Relaxed surfaces of K2MgSb (P4/nmm)

Miller indices refer to the conventional cell with roughly a = 4.9 Å, c = 13.9 Å. A slab's termination, or an adsorbate's site, needn't be the most stable one. Unless it was free, the lattice is the bulk crystal's, which may come from another functional.

A (001) slab with K4 beyond the crystal's formula (8 K, 2 Mg and 2 Sb atoms, net moment 0.3 μB), relaxed in r2SCAN:
12
Lattice="4.8365 0 0 0 4.8365 0 0 0 38.5023" pbc="T T F"
K 1.209 1.209 7.26
K 3.627 3.627 10.546
K 1.209 1.209 13.714
K 3.627 3.627 16.39
Sb 1.209 1.209 17.601
Mg 3.627 1.209 19.251
Mg 1.209 3.627 19.251
Sb 3.627 3.627 20.901
K 1.209 1.209 22.112
K 3.627 3.627 24.788
K 1.209 1.209 27.956
K 3.627 3.627 31.242

A (001) slab with K6 beyond the crystal's formula (14 K, 4 Mg and 4 Sb atoms, net moment 0.7 μB), relaxed in r2SCAN:
22
Lattice="4.8365 0 0 0 9.673 0 0 0 38.5023" pbc="T T F"
K 1.209 3.625 7.464
K 3.627 1.176 10.562
K 3.627 6.076 10.562
K 1.209 3.627 13.642
K 1.209 8.464 13.747
K 3.627 1.228 16.392
K 3.627 6.027 16.388
Sb 1.209 3.63 17.606
Sb 1.209 8.459 17.592
Mg 1.209 1.206 19.245
Mg 3.627 8.463 19.245
Mg 3.627 3.631 19.257
Mg 1.209 6.046 19.257
Sb 3.627 1.206 20.896
Sb 3.627 6.051 20.91
K 1.209 3.609 22.11
K 1.209 8.482 22.114
K 3.627 6.046 24.755
K 3.627 1.21 24.861
K 1.209 3.66 27.94
K 1.209 8.434 27.94
K 3.627 1.212 31.038

A (001) slab with K2 beyond the crystal's formula (6 K, 2 Mg and 2 Sb atoms, net moment 0.8 μB), relaxed in r2SCAN:
10
Lattice="4.8365 0 0 0 4.8365 0 0 0 33.0147" pbc="T T F"
K 3.627 3.627 7.751
K 1.209 1.209 10.931
K 3.627 3.627 13.637
Sb 1.209 1.209 14.854
Mg 3.627 1.209 16.507
Mg 1.209 3.627 16.507
Sb 3.627 3.627 18.161
K 1.209 1.209 19.377
K 3.627 3.627 22.083
K 1.209 1.209 25.264

A (001) slab (4 K, 2 Mg and 2 Sb atoms), relaxed in r2SCAN:
8
Lattice="4.8365 0 0 0 4.8365 0 0 0 26.7576" pbc="T T F"
K 1.209 1.209 7.7
K 3.627 3.627 10.533
Sb 1.209 1.209 11.722
Mg 3.627 1.209 13.379
Mg 1.209 3.627 13.379
Sb 3.627 3.627 15.035
K 1.209 1.209 16.225
K 3.627 3.627 19.057

A (001) slab with MgSb beyond the crystal's formula (6 K, 4 Mg and 4 Sb atoms, net moment 0.5 μB), relaxed in r2SCAN:
14
Lattice="4.8365 0 0 0 4.8365 0 0 0 35.5962" pbc="T T F"
K 3.627 3.627 7.793
Sb 1.209 1.209 8.992
Mg 3.627 1.209 10.646
Mg 1.209 3.627 10.646
Sb 3.627 3.627 12.299
K 1.209 1.209 13.497
K 3.627 3.627 16.232
K 1.209 1.209 19.364
K 3.627 3.627 22.099
Sb 1.209 1.209 23.297
Mg 3.627 1.209 24.95
Mg 1.209 3.627 24.95
Sb 3.627 3.627 26.604
K 1.209 1.209 27.803

A (001) slab with K2 beyond the crystal's formula (10 K, 4 Mg and 4 Sb atoms, net moment 0.4 μB), relaxed in r2SCAN:
18
Lattice="4.8365 0 0 0 9.673 0 0 0 33.0147" pbc="T T F"
K 3.627 1.21 8.106
K 1.209 3.775 10.926
K 1.209 8.32 10.927
K 3.627 1.209 13.602
K 3.627 6.047 13.701
Sb 1.209 3.62 14.846
Sb 1.209 8.471 14.863
Mg 1.209 1.221 16.508
Mg 3.627 3.616 16.507
Mg 1.209 6.034 16.507
Mg 3.627 8.475 16.507
Sb 3.627 1.216 18.169
Sb 3.627 6.038 18.152
K 1.209 8.462 19.313
K 1.209 3.628 19.413
K 3.627 1.061 22.089
K 3.627 6.189 22.087
K 1.209 3.626 24.909

A (001) slab with MgSb beyond the crystal's formula (14 K, 8 Mg and 8 Sb atoms, net moment 0.2 μB), relaxed in r2SCAN:
30
Lattice="4.8365 0 0 0 9.673 0 0 0 41.0838" pbc="T T F"
K 1.209 3.695 7.825
K 3.627 1.207 10.619
K 3.627 6.183 10.619
Sb 1.209 3.695 11.863
Sb 1.209 8.532 11.935
Mg 1.209 1.286 13.537
Mg 3.627 3.695 13.51
Mg 1.209 6.104 13.536
Mg 3.627 8.531 13.561
Sb 3.627 1.291 15.202
Sb 3.627 6.099 15.201
K 1.209 8.528 16.349
K 1.209 3.693 16.364
K 3.627 1.239 19.016
K 3.627 6.08 19.017
K 1.209 3.597 22.068
K 1.209 8.43 22.067
K 3.627 1.144 24.72
K 3.627 5.981 24.735
Sb 1.209 3.546 25.882
Sb 1.209 8.411 25.883
Mg 3.627 3.55 27.547
Mg 1.209 5.978 27.523
Mg 3.627 8.405 27.548
Mg 1.209 1.142 27.574
Sb 3.627 5.977 29.149
Sb 3.627 1.142 29.221
K 1.209 3.629 30.464
K 1.209 8.326 30.465
K 3.627 1.142 33.259

A (001) slab with K4 beyond the crystal's formula (12 K, 4 Mg and 4 Sb atoms, net moment 1.7 μB), relaxed in r2SCAN:
20
Lattice="4.8365 0 0 0 9.673 0 0 0 38.5023" pbc="T T F"
K 1.209 1.215 10.004
K 3.627 6.041 10.431
K 1.209 3.651 13.686
K 1.209 8.439 13.681
K 3.627 1.209 16.395
K 3.627 6.046 16.398
Sb 1.209 3.627 17.598
Sb 1.209 8.464 17.599
Mg 1.209 1.209 19.251
Mg 3.627 3.627 19.251
Mg 1.209 6.045 19.251
Mg 3.627 8.464 19.251
Sb 3.627 1.209 20.904
Sb 3.627 6.045 20.904
K 1.209 3.628 22.107
K 1.209 8.463 22.104
K 3.627 1.185 24.816
K 3.627 6.071 24.821
K 1.209 8.469 28.071
K 3.627 3.622 28.498

A (001) slab (8 K, 4 Mg and 4 Sb atoms, net moment 0.9 μB), relaxed in r2SCAN:
16
Lattice="4.8365 0 0 0 9.673 0 0 0 33.0147" pbc="T T F"
K 3.627 8.547 9.64
K 1.209 3.609 10.927
K 3.627 6.143 13.633
K 3.627 1.109 13.663
Sb 1.209 3.656 14.793
Sb 1.209 8.435 14.918
Mg 1.209 1.221 16.464
Mg 3.627 3.638 16.463
Mg 1.209 6.035 16.551
Mg 3.627 8.452 16.55
Sb 3.627 1.238 18.097
Sb 3.627 6.017 18.222
K 1.209 3.53 19.381
K 1.209 8.564 19.352
K 3.627 6.064 22.088
K 1.209 1.126 23.374

A (001) slab with K2 beyond the crystal's formula (10 K, 4 Mg and 4 Sb atoms, net moment 0.1 μB), relaxed in r2SCAN:
18
Lattice="4.8365 0 0 0 9.673 0 0 0 33.0147" pbc="T T F"
K 3.627 6.926 7.754
K 3.627 2.464 8.953
K 1.209 8.615 11.121
K 3.627 5.904 13.559
K 3.627 1.349 13.659
Sb 1.209 8.429 14.795
Sb 1.209 3.661 14.928
Mg 1.209 1.189 16.459
Mg 3.627 8.445 16.458
Mg 3.627 3.648 16.556
Mg 1.209 6.064 16.557
Sb 3.627 1.175 18.087
Sb 3.627 6.081 18.22
K 1.209 3.487 19.355
K 1.209 8.605 19.456
K 3.627 5.895 21.894
K 1.209 2.373 24.062
K 1.209 7.583 25.26
